Relaxed structures: P21/c MoO2(010) on R-3m Bi2Se3(0001)

4 cells of MoO2(010) on 7 of Bi2Se3(0001), with [101] along [41-50]; the film is strained by −0.6% and −2.7% in the plane and +2.1% along its normal. The learned potential PET-MAD placed the film on the substrate, for up to three pairs of terminations. DFT then relaxed up to 6 Å on each side of the interface, with the rest of the substrate held and the rest of the film rigid, and the same atoms of each slab alone.

The strained slab of P21/c MoO2(010) alone (40 Mo and 80 O atoms), relaxed in r2SCAN+rVV10:
120
Lattice="-2.0738 10.7757 0 -8.2951 -7.1838 0 0 0 25.92" pbc="T T F"
O -7.136 -4.321 6.814
O -7.645 -1.675 6.82
O -2.988 -0.729 6.814
O -8.172 1.067 6.814
O -3.497 1.917 6.82
O -8.68 3.713 6.819
O -4.025 4.659 6.814
O -4.533 7.305 6.82
Mo -7.071 -2.943 8.148
Mo -7.488 -0.219 8.082
Mo -2.923 0.65 8.148
Mo -8.107 2.446 8.148
Mo -3.341 3.373 8.082
Mo -8.525 5.169 8.082
Mo -3.96 6.037 8.148
Mo -4.378 8.761 8.082
O -6.016 -1.386 8.741
O -1.869 2.206 8.741
O -7.053 4.002 8.741
O -2.905 7.594 8.741
O -5.519 -3.988 8.793
O -1.371 -0.396 8.793
O -6.556 1.4 8.793
O -2.408 4.992 8.793
O -7.631 -5.834 9.465
O -8.32 -3.182 9.524
O -3.484 -2.242 9.465
O -8.668 -0.446 9.465
O -4.173 0.41 9.524
O -9.357 2.206 9.524
O -4.52 3.146 9.465
O -5.21 5.798 9.524
Mo -4.426 -3.674 10.532
Mo -4.961 -1.306 10.484
Mo -0.279 -0.082 10.532
Mo -5.463 1.714 10.532
Mo -0.814 2.286 10.484
Mo -5.998 4.082 10.484
Mo -1.316 5.306 10.532
Mo -1.851 7.674 10.484
O -6.248 0.046 11.381
O -2.1 3.638 11.381
O -7.285 5.434 11.381
O -3.137 9.025 11.381
O -5.875 -2.749 11.486
O -1.727 0.843 11.486
O -6.912 2.639 11.486
O -2.764 6.231 11.486
O -7.927 -4.534 11.93
O -3.779 -0.942 11.93
O -8.964 0.854 11.93
O -4.816 4.446 11.93
O -8.317 -1.736 12.002
O -4.17 1.856 12.002
O -9.354 3.652 12.002
O -5.207 7.244 12.002
Mo -6.488 -5.464 12.928
Mo -2.34 -1.872 12.928
Mo -7.524 -0.076 12.928
Mo -3.377 3.516 12.928
Mo -7.093 -3.085 12.998
Mo -2.945 0.507 12.998
Mo -8.13 2.303 12.998
Mo -3.982 5.895 12.998
O -6.327 -1.427 13.949
O -2.179 2.165 13.949
O -7.363 3.961 13.949
O -3.216 7.553 13.949
O -5.688 -4.029 14.038
O -1.54 -0.437 14.038
O -6.725 1.359 14.038
O -2.577 4.951 14.038
O -7.744 -5.813 14.408
O -3.597 -2.221 14.408
O -8.781 -0.425 14.408
O -4.634 3.167 14.408
O -8.391 -3.222 14.521
O -4.243 0.37 14.521
O -9.428 2.166 14.521
O -5.28 5.758 14.521
Mo -4.448 -3.671 15.45
Mo -5.016 -1.286 15.392
Mo -0.3 -0.079 15.45
Mo -5.484 1.717 15.45
Mo -0.868 2.306 15.392
Mo -6.053 4.102 15.392
Mo -1.337 5.309 15.45
Mo -1.905 7.694 15.392
O -5.849 -2.733 16.528
O -6.245 0.065 16.464
O -1.702 0.859 16.528
O -6.886 2.655 16.528
O -2.097 3.657 16.464
O -7.282 5.453 16.464
O -2.738 6.247 16.528
O -3.134 9.045 16.464
O -7.981 -4.548 17.001
O -3.833 -0.957 17.001
O -9.018 0.839 17.001
O -4.87 4.431 17.001
O -8.413 -1.764 17.077
O -4.266 1.828 17.077
O -9.45 3.624 17.077
O -5.303 7.216 17.077
Mo -6.47 -5.542 17.824
Mo -2.322 -1.95 17.824
Mo -7.507 -0.155 17.824
Mo -3.359 3.437 17.824
Mo -7.05 -3.043 17.909
Mo -2.902 0.548 17.909
Mo -8.087 2.344 17.909
Mo -3.939 5.936 17.909
O -6.762 -1.48 18.993
O -2.614 2.112 18.993
O -7.799 3.908 18.993
O -3.651 7.499 18.993
O -6.621 -4.298 19.266
O -2.473 -0.706 19.266
O -7.658 1.09 19.266
O -3.51 4.682 19.266
